Relaxed surfaces of Zn2Ti3O8 (P63mc)

Miller indices refer to the conventional cell with roughly a = 6.0 Å, c = 9.6 Å. A slab's termination, or an adsorbate's site, needn't be the most stable one. Unless it was free, the lattice is the bulk crystal's, which may come from another functional.

A (0001) slab (32 O, 12 Ti and 8 Zn atoms), relaxed in r2SCAN with the first 26 atoms held:
52
Lattice="5.9162 0 0 -2.9581 5.1236 0 0 0 32.3286" pbc="T T F"
Zn 0 3.416 12.019
O 2.958 0.18 12.502
O 1.635 2.472 12.502
O 4.281 2.472 12.502
O 0 0 12.639
Ti 1.441 0.832 13.645
Ti 4.475 0.832 13.645
Ti 2.958 3.459 13.645
O 0 1.662 14.574
O -1.519 4.293 14.574
O 1.519 4.293 14.574
O 2.958 1.708 14.681
Zn 0 3.416 15.641
Zn 2.958 1.708 16.687
O -1.323 2.652 17.171
O 1.323 2.652 17.171
O 0 4.943 17.171
O 0 0 17.308
Ti 0 1.664 18.313
Ti -1.517 4.291 18.313
Ti 1.517 4.291 18.313
O 1.439 0.831 19.243
O 4.477 0.831 19.243
O 2.958 3.462 19.243
O 0 3.416 19.349
Zn 2.958 1.708 20.31
Zn 2.958 1.708 7.724
O -1.346 2.639 7.905
O 1.346 2.639 7.905
O 0 4.97 7.905
O 0 0 7.962
Ti 0 1.682 8.945
Ti -1.501 4.283 8.945
Ti 1.501 4.283 8.945
O 1.427 0.824 9.936
O 4.489 0.824 9.936
O 2.958 3.476 9.936
O 0 3.416 10.033
Zn 2.958 1.708 10.91
Zn 0 3.416 21.273
O 2.958 0.143 21.912
O 1.602 2.491 21.912
O 4.314 2.491 21.912
O 0 0 22.061
Ti 1.469 0.848 23.036
Ti 4.448 0.848 23.036
Ti 2.958 3.428 23.036
O 2.958 1.708 24.002
O 0 1.599 24.064
O -1.573 4.324 24.064
O 1.573 4.324 24.064
Zn 0 3.416 24.42

A (10-10) slab (48 O, 18 Ti and 12 Zn atoms), relaxed in r2SCAN with the first 30 atoms held:
78
Lattice="5.9162 0 0 0 9.3371 0 0 0 29.8905" pbc="T T F"
O 1.323 5.151 12.293
O 4.593 5.151 12.293
O 1.635 0.483 12.474
O 4.281 0.483 12.474
O 2.958 2.661 13.237
Zn 2.958 4.667 13.237
Zn 2.958 8.29 13.237
O 0 2.554 13.283
Ti 0 6.293 13.281
Ti 1.441 1.625 14.113
Ti 4.475 1.625 14.113
O 1.439 7.223 14.114
O 4.477 7.223 14.114
O 2.958 0.483 14.765
O 0 0.62 14.945
O 0 5.288 14.945
O 2.958 5.151 15.125
O 1.439 2.554 15.776
O 4.477 2.554 15.776
Ti 1.441 6.293 15.777
Ti 4.475 6.293 15.777
Ti 0 1.625 16.609
O 0 7.223 16.607
Zn 2.958 3.622 16.653
O 2.958 7.33 16.653
Zn 2.958 9.336 16.653
O 1.635 5.151 17.417
O 4.281 5.151 17.417
O 1.323 0.483 17.597
O 4.593 0.483 17.597
O 1.621 0.073 7.678
O 4.295 0.073 7.678
O 0 2.503 7.941
O 2.958 2.483 8.185
Zn 0 8.309 8.416
Zn 0 4.146 8.607
Ti 2.958 8.411 8.628
Ti 1.488 1.573 8.807
Ti 4.428 1.573 8.807
O 1.536 7.188 8.976
O 4.38 7.188 8.976
O 0 0.526 9.715
O 2.958 0.454 9.869
O 0 5.167 10.017
O 2.958 5.169 10.078
O 1.54 2.532 10.58
O 4.376 2.532 10.58
Ti 1.592 6.222 10.655
Ti 4.325 6.222 10.655
O 2.958 7.303 11.411
Ti 2.958 1.699 11.474
Zn 0 3.554 11.577
O 0 7.301 11.556
Zn 0 9.294 11.577
O 0 2.632 18.335
Zn 0 4.625 18.314
Zn 0 8.222 18.314
Ti 2.958 6.367 18.417
O 2.958 2.635 18.479
Ti 1.592 1.553 19.235
Ti 4.325 1.553 19.235
O 1.54 7.201 19.311
O 4.376 7.201 19.311
O 2.958 0.501 19.813
O 0 0.499 19.873
O 2.958 5.122 20.021
O 0 5.195 20.176
O 1.536 2.519 20.915
O 4.38 2.519 20.915
Ti 1.488 6.241 21.084
Ti 4.428 6.241 21.084
Ti 2.958 3.742 21.263
Zn 0 8.815 21.283
Zn 0 3.64 21.475
O 2.958 7.152 21.706
O 0 7.171 21.95
O 1.621 4.742 22.213
O 4.295 4.742 22.213

A (10-13) slab (64 O, 24 Ti and 16 Zn atoms), relaxed in r2SCAN with the first 45 atoms held:
104
Lattice="5.9162 0 0 2.9581 17.9845 0 0 0 26.7374" pbc="T T F"
O 5.916 2.33 11.407
Ti 2.958 0.311 11.546
O 2.958 2.346 11.522
O 1.635 7.211 11.48
O 4.281 7.211 11.48
O 2.958 16.126 11.527
O 5.916 16.351 11.551
Ti 2.958 8.648 11.944
O 4.397 9.843 12.306
O 7.435 9.843 12.306
O 2.958 5.252 12.67
O 4.281 14.167 12.717
O 7.551 14.167 12.717
O 1.519 0.081 12.773
O 4.397 0.081 12.773
Zn 5.916 13.109 12.793
Ti 4.475 16.162 12.842
Ti 7.357 16.162 12.842
O 5.916 5.169 12.881
Zn 5.916 1.385 13.23
Zn 2.958 3.387 13.237
Ti 1.441 6.402 13.308
Ti 4.475 6.402 13.308
O 5.916 7.594 13.672
O 2.958 7.689 13.739
Zn 5.916 9.647 13.673
O 1.323 2.832 14.14
O 4.593 2.832 14.14
O 5.916 15.935 14.067
O 5.916 11.747 14.187
O 2.958 11.972 14.211
Ti 2.958 13.916 14.206
O 2.958 15.951 14.182
Ti 5.916 4.269 14.604
O 1.439 5.464 14.966
O 4.477 5.464 14.966
O 5.916 0.873 15.33
O 4.593 9.788 15.377
O 7.239 9.788 15.377
O 4.397 13.687 15.433
O 7.435 13.687 15.433
O 2.958 0.79 15.541
Zn 2.958 8.73 15.454
Ti 4.399 11.783 15.502
Ti 7.433 11.783 15.502
O 2.958 14.211 7.29
O 5.916 14.016 7.549
O 5.916 16.52 7.996
Ti 4.414 15.22 8.132
Ti 7.419 15.22 8.132
Zn 2.958 12.489 8.163
O 2.958 16.442 8.416
Zn 2.958 0.347 8.6
O 4.543 11.697 8.771
O 7.289 11.697 8.771
O 2.958 2.353 8.888
O 5.916 2.889 8.882
O 5.916 6.562 8.878
Ti 5.916 12.865 9.093
Ti 5.916 4.889 9.275
O 4.468 14.341 9.649
O 7.365 14.341 9.649
O 1.587 0.533 10.052
O 4.329 0.533 10.052
Ti 1.453 2.531 10.144
Ti 4.464 2.531 10.144
O 5.916 9.655 10.069
Zn 2.958 17.427 10.147
O 1.528 4.497 10.186
O 4.388 4.497 10.186
O 2.958 9.532 10.205
Zn 5.916 7.747 10.439
Ti 4.427 10.746 10.644
Ti 7.405 10.746 10.644
Zn 2.958 5.736 10.768
O 2.958 11.973 10.964
O 5.916 12.086 11.003
Zn 2.958 14.001 11.107
Zn 5.916 15.101 15.904
Ti 1.504 1.941 16.1
Ti 4.413 1.941 16.1
Zn 2.958 16.983 16.12
O 2.958 3.174 16.421
O 5.916 3.317 16.412
Zn 2.958 5.096 16.404
O 5.916 7.582 16.793
O 2.958 11.626 16.767
O 5.916 11.566 16.802
O 4.641 16.393 16.757
O 7.191 16.393 16.757
O 2.958 7.589 17.025
Ti 5.916 9.7 16.967
Ti 5.916 17.728 17.111
O 1.562 1.014 17.609
O 4.355 1.014 17.609
Zn 5.916 4.55 17.816
O 1.61 5.486 17.943
O 4.306 5.486 17.943
Ti 1.337 7.27 18.049
Ti 4.58 7.27 18.049
Zn 2.958 10.227 18.017
O 4.567 9.344 18.215
O 7.265 9.344 18.215
O 5.916 7.22 19.304

A (11-22) slab (80 O, 30 Ti and 20 Zn atoms), relaxed in r2SCAN with the first 48 atoms held:
130
Lattice="10.2471 0 0 0 11.0537 0 0 0 27.1203" pbc="T T F"
Zn 8.539 1.476 11.455
Zn 6.831 7.003 11.455
Ti 9.415 4.545 11.604
Ti 5.956 10.071 11.604
Ti 4.291 4.504 11.668
Ti 0.832 10.031 11.668
Zn 1.708 2.359 12.015
Zn 3.416 7.886 12.015
O 0.831 5.331 12.1
O 4.293 10.858 12.1
O 5.955 5.288 12.167
O 9.416 10.815 12.167
O 10.067 2.768 12.274
O 5.124 2.884 12.347
O 5.304 8.295 12.274
O 0 8.411 12.347
Ti 6.788 3.733 12.885
Ti 8.583 9.26 12.885
O 7.775 2.06 13.392
O 3.462 4.518 13.383
O 8.539 4.608 13.44
O 7.595 7.587 13.392
O 1.662 10.045 13.383
O 6.831 10.135 13.44
O 2.652 1.893 13.655
O 2.472 7.42 13.655
Zn 1.708 5.42 13.954
Zn 3.416 10.946 13.954
Ti 4.291 2.961 14.103
Ti 0.832 8.488 14.103
Ti 9.415 2.921 14.167
Ti 5.956 8.448 14.167
Zn 6.831 0.776 14.514
Zn 8.539 6.303 14.514
O 5.955 3.748 14.599
O 9.416 9.275 14.599
O 0.831 3.705 14.666
O 4.293 9.232 14.666
O 4.943 1.185 14.773
O 0 1.3 14.846
O 0.18 6.712 14.773
O 5.124 6.827 14.846
Ti 1.664 2.15 15.384
Ti 3.459 7.676 15.384
O 2.652 0.477 15.89
O 8.585 2.935 15.882
O 2.472 6.003 15.89
O 6.786 8.462 15.882
O 10.098 0.599 7.348
O 5.273 6.126 7.348
Ti 8.597 1.082 8.17
Ti 6.774 6.609 8.17
O 6.964 2.114 8.442
O 8.407 7.641 8.442
O 1.844 2.185 8.513
O 7.822 5.143 8.487
O 3.28 7.711 8.513
O 7.548 10.669 8.487
O 2.651 5.018 8.716
O 2.473 10.545 8.716
Ti 1.029 0.732 8.855
Ti 4.095 6.259 8.855
Zn 3.402 3.079 9.138
Zn 1.722 8.606 9.138
Ti 6.049 0.685 9.324
Ti 9.321 6.212 9.324
O 4.354 1.333 9.545
Zn 6.777 3.785 9.473
O 0.769 6.86 9.545
Zn 8.593 9.312 9.473
O 9.482 1.359 9.681
O 5.889 6.886 9.681
O 4.935 4.206 9.826
O 0.189 9.732 9.826
O 10.152 4.499 9.864
O 5.219 10.026 9.864
Ti 1.703 5.292 10.287
Ti 3.421 10.819 10.287
O 1.756 0.645 10.956
O 6.767 0.68 10.985
O 2.619 3.654 10.974
O 3.368 6.172 10.956
O 8.603 6.207 10.985
O 2.504 9.18 10.974
O 7.753 3.493 11.183
O 7.618 9.02 11.183
O 3.396 3.015 15.97
O 1.728 8.542 15.97
O 7.782 0.268 16.265
Zn 6.788 3.947 16.323
O 7.589 5.795 16.265
Zn 8.582 9.473 16.323
Ti 4.216 1.313 16.649
Ti 9.429 1.436 16.602
Ti 0.908 6.84 16.649
Ti 5.942 6.963 16.602
O 0.827 2.153 17.103
Zn 3.37 4.668 17.091
O 4.297 7.68 17.103
Zn 1.754 10.195 17.091
O 5.898 2.37 17.191
O 9.473 7.897 17.191
O 10.115 5.33 17.272
O 5.256 10.857 17.272
O 5.251 5.132 17.422
O 10.12 10.659 17.422
Ti 6.793 0.994 17.893
Ti 8.578 6.521 17.893
O 3.521 1.283 18.406
O 8.595 1.503 18.419
O 1.603 6.81 18.406
O 6.776 7.029 18.419
O 2.25 4.11 18.578
O 2.873 9.636 18.578
Zn 1.813 2.228 18.918
Ti 0.742 5.093 18.94
Zn 3.31 7.754 18.918
Ti 4.382 10.62 18.94
Ti 9.717 0.15 19.211
Ti 5.654 5.677 19.211
O 6.135 0.629 19.501
O 9.236 6.156 19.501
O 0.877 0.888 19.903
O 4.246 6.415 19.903
O 0.006 3.845 20.027
O 5.118 9.372 20.027
O 6.709 4.567 20.141
O 8.661 10.094 20.141
Zn 8.5 4.348 20.216
Zn 6.871 9.875 20.216
